Relaxed structures: Fm-3m CsF(100) on P42/mnm SnO2(110)

5 cells of CsF(100) on 4 of SnO2(110), with [031] along [1-12]; the film is strained by +1.0% and −3.7% in the plane and +0.8% along its normal. The learned potential PET-MAD placed the film on the substrate, for up to three pairs of terminations. DFT then relaxed up to 6 Å on each side of the interface, with the rest of the substrate held and the rest of the film rigid, and the same atoms of each slab alone.

The interface (35 Cs, 35 F, 96 O and 48 Sn atoms), relaxed in r2SCAN+rVV10:
214
Lattice="6.4097 6.7203 0 -6.4097 6.7203 0 0 0 53.76" pbc="T T F"
O -0.001 0 6.738
O -3.206 6.721 6.738
O -0.001 6.721 6.738
O 3.204 6.721 6.738
O -1.602 2.111 7.911
O 1.602 2.111 7.911
O -1.603 4.6 7.908
O 1.602 4.6 7.908
Sn -4.808 6.716 7.903
Sn -1.603 6.716 7.903
Sn 1.602 6.716 7.903
Sn 4.807 6.716 7.903
O -1.602 8.831 7.911
O 1.602 8.831 7.911
O -1.603 11.32 7.908
O 1.602 11.32 7.908
Sn -0.001 3.356 8.173
Sn -3.206 10.076 8.173
Sn -0.001 10.076 8.173
Sn 3.204 10.076 8.173
O -3.203 6.716 9.351
O 0.001 6.716 9.351
O 3.206 6.716 9.351
O 0.001 13.437 9.351
O -0.001 3.359 10.166
O 3.204 3.359 10.166
O 0 10.08 10.166
O 3.204 10.08 10.166
O -4.807 5.403 11.445
O -1.602 5.403 11.445
O 1.602 5.403 11.445
O 4.807 5.403 11.445
Sn -3.205 6.718 11.397
Sn 0 6.718 11.397
Sn 3.205 6.718 11.397
O -4.807 8.033 11.444
O -1.602 8.033 11.444
O 1.602 8.033 11.444
O 4.807 8.033 11.444
Sn 0 13.438 11.397
Sn -1.603 3.358 11.486
Sn 1.602 3.358 11.486
Sn -1.603 10.078 11.486
Sn 1.602 10.078 11.486
O -3.205 3.36 12.743
O 0 3.36 12.743
O 3.205 3.36 12.743
O 0 10.08 12.743
O 0 0 13.491
O -3.205 6.72 13.491
O 0 6.72 13.491
O 3.205 6.72 13.491
O -1.602 2.054 14.797
O 1.602 2.054 14.797
Sn -3.205 3.36 14.797
Sn 0 3.36 14.797
Sn 3.205 3.36 14.797
O -1.602 4.666 14.797
O 1.602 4.666 14.797
Sn -4.807 6.72 14.797
Sn -1.602 6.72 14.797
Sn 1.602 6.72 14.797
Sn 4.807 6.72 14.797
O -1.602 8.774 14.797
O 1.602 8.774 14.797
Sn 0 10.08 14.797
O -1.602 11.386 14.797
O 1.602 11.386 14.797
O 0 0 16.103
O -3.205 6.72 16.103
O 0 6.72 16.103
O 3.205 6.72 16.103
O -3.205 3.36 16.851
O 0 3.36 16.851
O 3.205 3.36 16.851
O 0 10.08 16.851
Sn 0 0 18.157
Sn -1.602 3.36 18.157
Sn 1.602 3.36 18.157
O -4.807 5.414 18.157
O -1.602 5.414 18.157
O 1.602 5.414 18.157
O 4.807 5.414 18.157
Sn -3.205 6.72 18.157
Sn 0 6.72 18.157
Sn 3.205 6.72 18.157
O -4.807 8.026 18.157
O -1.602 8.026 18.157
O 1.602 8.026 18.157
O 4.807 8.026 18.157
Sn -1.602 10.08 18.157
Sn 1.602 10.08 18.157
O -3.205 3.36 19.463
O 0 3.36 19.463
O 3.205 3.36 19.463
O 0 10.08 19.463
O 0 0 20.211
O -3.205 6.72 20.211
O 0 6.72 20.211
O 3.205 6.72 20.211
Sn -4.804 6.72 21.447
Sn 4.803 6.719 21.45
O -1.603 2.044 21.506
O 1.601 2.045 21.504
Sn -0.002 3.359 21.549
Sn 3.205 3.359 21.535
O -1.602 4.675 21.518
O 1.6 4.674 21.517
Sn -1.583 6.72 21.511
Sn 1.585 6.719 21.514
O -1.6 8.764 21.514
O 1.604 8.764 21.517
Sn 0.003 10.078 21.547
O -1.601 11.393 21.506
O 1.604 11.394 21.508
Sn -3.204 3.359 21.553
O 0.001 0.001 22.772
O -3.228 6.711 22.775
O 3.23 6.724 22.783
O 0 6.72 22.877
O -0.009 3.318 23.59
O -3.202 3.357 23.602
O -3.204 10.074 23.571
O 0.01 10.112 23.586
Sn -6.409 6.718 24.743
Sn -3.21 6.72 24.748
Sn 3.214 6.698 24.762
Sn -1.604 3.364 25.03
Sn 1.61 3.365 24.98
O 1.639 5.448 24.951
O -1.65 5.454 24.996
O 4.827 5.456 25.012
Sn 0.002 6.72 24.985
O -4.816 7.97 25.019
O -1.645 7.979 24.95
O 1.661 7.976 25.001
Sn -1.606 10.061 24.978
Sn 1.607 10.067 25.019
O -4.816 5.47 25.064
O 4.814 7.958 25.08
O -3.207 3.371 26.232
O 0.018 3.378 26.194
O 3.208 3.369 26.192
O -0.011 10.021 26.189
F 0.001 6.71 26.969
Cs -2.6 5.397 28.649
Cs 2.451 8.405 28.68
Cs -0.055 0.241 28.783
Cs 1.304 4.039 28.751
Cs -1.418 9.808 28.78
F 3.692 5.757 28.865
F -3.786 8.071 28.966
F -1.373 2.82 29.131
F 1.229 11.053 29.096
F -0.055 0.192 31.803
F 1.212 4.268 31.809
F -2.556 5.59 31.768
Cs 3.803 5.579 31.797
Cs -3.904 8.247 31.827
F 2.455 8.226 31.784
F -1.306 9.566 31.823
Cs -1.359 2.861 31.907
Cs -0.056 6.911 31.901
Cs 1.263 10.971 31.889
Cs -0.05 0.191 34.838
F -1.332 2.879 34.838
Cs 1.232 4.223 34.838
Cs -2.614 5.567 34.838
F 3.796 5.567 34.838
F -0.05 6.912 34.838
F -3.896 8.256 34.838
Cs 2.514 8.256 34.838
Cs -1.332 9.6 34.838
F 1.232 10.944 34.838
F -0.05 0.191 37.838
Cs -1.332 2.879 37.838
F 1.232 4.223 37.838
F -2.614 5.567 37.838
Cs 3.796 5.567 37.838
Cs -0.05 6.912 37.838
Cs -3.896 8.256 37.838
F 2.514 8.256 37.838
F -1.332 9.6 37.838
Cs 1.232 10.944 37.838
Cs -0.05 0.191 40.838
F -1.332 2.879 40.838
Cs 1.232 4.223 40.838
Cs -2.614 5.567 40.838
F 3.796 5.567 40.838
F -0.05 6.912 40.838
F -3.896 8.256 40.838
Cs 2.514 8.256 40.838
Cs -1.332 9.6 40.838
F 1.232 10.944 40.838
Cs -1.325 2.887 43.846
Cs 3.803 5.575 43.846
Cs -0.043 6.919 43.846
Cs -3.889 8.263 43.846
Cs 1.239 10.951 43.846
F -0.046 0.2 43.919
F 1.236 4.232 43.919
F -2.61 5.576 43.919
F 2.518 8.264 43.919
F -1.328 9.608 43.919
F -1.334 2.88 46.762
F 3.794 5.568 46.762
F -0.052 6.912 46.762
F -3.898 8.256 46.762
F 1.23 10.944 46.762
Cs -0.051 0.192 46.883
Cs 1.231 4.224 46.883
Cs -2.615 5.569 46.883
Cs 2.512 8.257 46.883
Cs -1.333 9.601 46.883

The strained slab of Fm-3m CsF(100) alone (35 Cs and 35 F atoms), relaxed in r2SCAN+rVV10:
70
Lattice="6.4097 6.7203 0 -6.4097 6.7203 0 0 0 32" pbc="T T F"
Cs -0.05 0.181 6.937
Cs 1.232 4.213 6.949
Cs -2.611 5.556 6.947
Cs 2.515 8.243 6.941
Cs -1.33 9.587 6.936
F -1.333 2.872 7.069
F 3.795 5.558 7.072
F -0.049 6.902 7.066
F -3.897 8.244 7.069
F 1.233 10.932 7.064
F -0.047 0.17 9.919
F 1.234 4.199 9.927
F -2.612 5.544 9.922
F 2.514 8.236 9.918
F -1.329 9.576 9.919
Cs -1.33 2.855 10.003
Cs 3.802 5.541 10.006
Cs -0.045 6.888 10.001
Cs -3.891 8.232 10
Cs 1.235 10.923 9.995
Cs -0.043 0.169 13.019
F -1.325 2.857 13.019
Cs 1.239 4.201 13.019
Cs -2.606 5.545 13.019
F 3.803 5.545 13.019
F -0.043 6.889 13.019
F -3.888 8.233 13.019
Cs 2.521 8.233 13.019
Cs -1.324 9.578 13.019
F 1.239 10.922 13.019
F -0.043 0.169 16.019
Cs -1.325 2.857 16.019
F 1.239 4.201 16.019
F -2.606 5.545 16.019
Cs 3.803 5.545 16.019
Cs -0.043 6.889 16.019
Cs -3.888 8.233 16.019
F 2.521 8.233 16.019
F -1.324 9.578 16.019
Cs 1.239 10.922 16.019
Cs -0.043 0.169 19.019
F -1.325 2.857 19.019
Cs 1.239 4.201 19.019
Cs -2.606 5.545 19.019
F 3.803 5.545 19.019
F -0.043 6.889 19.019
F -3.888 8.233 19.019
Cs 2.521 8.233 19.019
Cs -1.324 9.578 19.019
F 1.239 10.922 19.019
Cs -1.318 2.865 22.026
Cs 3.81 5.553 22.026
Cs -0.036 6.897 22.026
Cs -3.882 8.241 22.026
Cs 1.246 10.929 22.026
F -0.039 0.178 22.1
F 1.243 4.21 22.1
F -2.603 5.554 22.1
F 2.525 8.242 22.1
F -1.321 9.586 22.1
F -1.327 2.858 24.942
F 3.801 5.546 24.942
F -0.045 6.89 24.942
F -3.891 8.234 24.942
F 1.237 10.922 24.942
Cs -0.044 0.17 25.064
Cs 1.238 4.202 25.064
Cs -2.608 5.546 25.064
Cs 2.52 8.235 25.064
Cs -1.326 9.579 25.064
